Relaxed crystal structures

Co2SiSe4 (I-4), relaxed in r2SCAN+rVV10:
{"group": "I-4", "cell": {"a": 5.34, "c": 10.799}, "sites": [["Si", "2a", 0, 0, 0], ["Co", "2b", 0, 0, 0.5], ["Co", "2c", 0, 0.5, 0.25], ["Se", "8g", 0.2552, 0.2283, 0.1293]]}

Ga2VSe4 (P-3m1), relaxed in r2SCAN+rVV10:
{"group": "P-3m1", "cell": {"a": 3.843, "c": 12.796}, "sites": [["V", "1a", 0, 0, 0], ["Ga", "2d", "1/3", "2/3", 0.2873], ["Se", "2d", "1/3", "2/3", 0.1051], ["Se", "2d", "1/3", "2/3", 0.6278]]}

CoRh2Se4 (Fd-3m), relaxed in r2SCAN+rVV10:
{"group": "Fd-3m", "origin": 2, "cell": {"a": 10.273}, "sites": [["Co", "8a", 0.125, 0.125, 0.125], ["Rh", "16d", 0.5, 0.5, 0.5], ["Se", "32e", 0.2587, 0.2587, 0.2587]]}

CoIr2Se4 (Fd-3m), relaxed in r2SCAN+rVV10:
{"group": "Fd-3m", "origin": 2, "cell": {"a": 10.334}, "sites": [["Co", "8a", 0.125, 0.125, 0.125], ["Ir", "16d", 0.5, 0.5, 0.5], ["Se", "32e", 0.2599, 0.2599, 0.2599]]}

Co2RhSe4 (Imma), relaxed in r2SCAN+rVV10:
{"group": "Imma", "cell": {"a": 7.183, "b": 7.112, "c": 10.116}, "sites": [["Co", "4e", 0, 0.25, 0.3761], ["Co", "4a", 0, 0, 0], ["Rh", "4d", 0.25, 0.25, 0.75], ["Se", "8h", 0, 0.9863, 0.2355], ["Se", "8i", 0.2239, 0.25, 0.9938]]}

BaCo2Se4 (I4/m), relaxed in r2SCAN+rVV10:
{"group": "I4/m", "cell": {"a": 7.974, "c": 5.225}, "sites": [["Ba", "2a", 0, 0, 0], ["Co", "4d", 0, 0.5, 0.25], ["Se", "8h", 0.6229, 0.7974, 0]]}

Ba2CoSe4 (P2/m), relaxed in r2SCAN+rVV10:
{"group": "P2/m", "cell": {"a": 8.066, "b": 5.867, "c": 9.427, "beta": 89.52}, "sites": [["Co", "2i", 0, 0.2465, 0], ["Se", "2m", 0.194, 0, 0.1143], ["Se", "2n", 0.827, 0.5, 0.1342], ["Ba", "2m", 0.7446, 0, 0.2697], ["Ba", "2n", 0.2275, 0.5, 0.2743], ["Se", "2k", 0, 0.2031, 0.5], ["Se", "2l", 0.5, 0.2953, 0.5]]}

Co2SiSe4 (Pban), relaxed in r2SCAN+rVV10:
{"group": "Pban", "origin": 1, "cell": {"a": 5.519, "b": 11.04, "c": 5.523}, "sites": [["Si", "2a", 0, 0, 0], ["Co", "4i", 0, 0.2735, 0], ["Se", "8m", 0.2189, 0.125, 0.249]]}

CoRh2Se4 (Cm), relaxed in r2SCAN+rVV10:
{"group": "Im", "cell": {"a": 6.317, "b": 3.667, "c": 10.838, "beta": 91.65}, "sites": [["Rh", "2a", 0, 0, 0], ["Rh", "2a", 0.9832, 0, 0.2786], ["Co", "2a", 0.0362, 0, 0.7481], ["Se", "2a", 0.3504, 0, 0.3743], ["Se", "2a", 0.6637, 0, 0.6448], ["Se", "2a", 0.357, 0, 0.9039], ["Se", "2a", 0.681, 0, 0.1322]]}
